Relaxed point defects in KYZnTe3 (Cmcm)

Each is one defect in a periodic cell, named by the atoms that it adds and removes. Nearby atoms may have rearranged, and its site needn't be the most stable one. Unless it was free, the lattice is the bulk crystal's, which may come from another functional.

One Te vacancy (K10Te29Y10Zn10), relaxed in r2SCAN+rVV10:
59
Lattice="0 0 11.6021 -10.8935 -7.6901 0 0 -15.3802 11.6021" pbc="T T T"
Te -2.19 -2.031 0.714
Zn -8.711 -8.258 2.905
Te -6.546 -6.614 2.91
K -4.387 -3.811 2.877
Te -8.711 -9.743 5.079
Te -4.347 -9.742 5.077
Te -2.183 -2.053 5.079
Y -6.518 -7.706 5.806
Y -2.136 -7.709 5.754
Y 0 -0.016 5.795
Te -4.339 -5.673 6.529
Te 0 -5.638 6.513
Zn -6.557 -14.81 8.718
K -8.708 -11.532 8.651
K -4.352 -11.531 8.653
Te -6.531 -8.759 8.722
Zn -8.712 -7.111 8.694
Zn -4.337 -7.12 8.718
Zn 0 -7.08 8.704
K -2.185 -3.842 8.651
Te 0 -1.068 8.705
Te -8.755 -16.443 8.764
Te -2.138 -8.752 8.764
Te -6.533 -13.299 10.885
Te -2.182 -13.317 10.875
Te -4.361 -5.609 10.885
Te 0 -5.568 10.872
Y -4.367 -15.369 11.616
Y 0 -15.371 11.603
Y -6.527 -7.679 11.616
Y -8.718 -15.249 11.657
Y -2.175 -7.558 11.657
Te -6.626 -17.381 12.32
Te -8.704 -9.722 12.317
Te -4.267 -9.691 12.32
Zn 0 -8.43 13.828
K -8.705 -19.219 14.485
Zn -6.567 -15.906 14.517
Zn -2.182 -15.948 14.507
Te -4.347 -14.304 14.512
Te 0 -14.3 14.502
Te -8.671 -14.243 14.526
K -6.507 -11.501 14.479
K -2.188 -11.528 14.485
Zn -4.327 -8.216 14.517
Te -2.222 -6.553 14.526
K 0 -3.849 14.503
Te 0 -9.659 16.395
Te -6.547 -17.432 16.679
Y -8.757 -15.399 17.356
Y -4.375 -15.396 17.409
Te -8.705 -21.04 18.1
Te -6.554 -13.363 18.131
Te -2.188 -13.35 18.1
K 0 -11.56 20.14
K -6.542 -19.221 20.255
Te -4.363 -16.449 20.324
Zn -2.181 -14.801 20.296
Te -8.711 -21.007 22.478
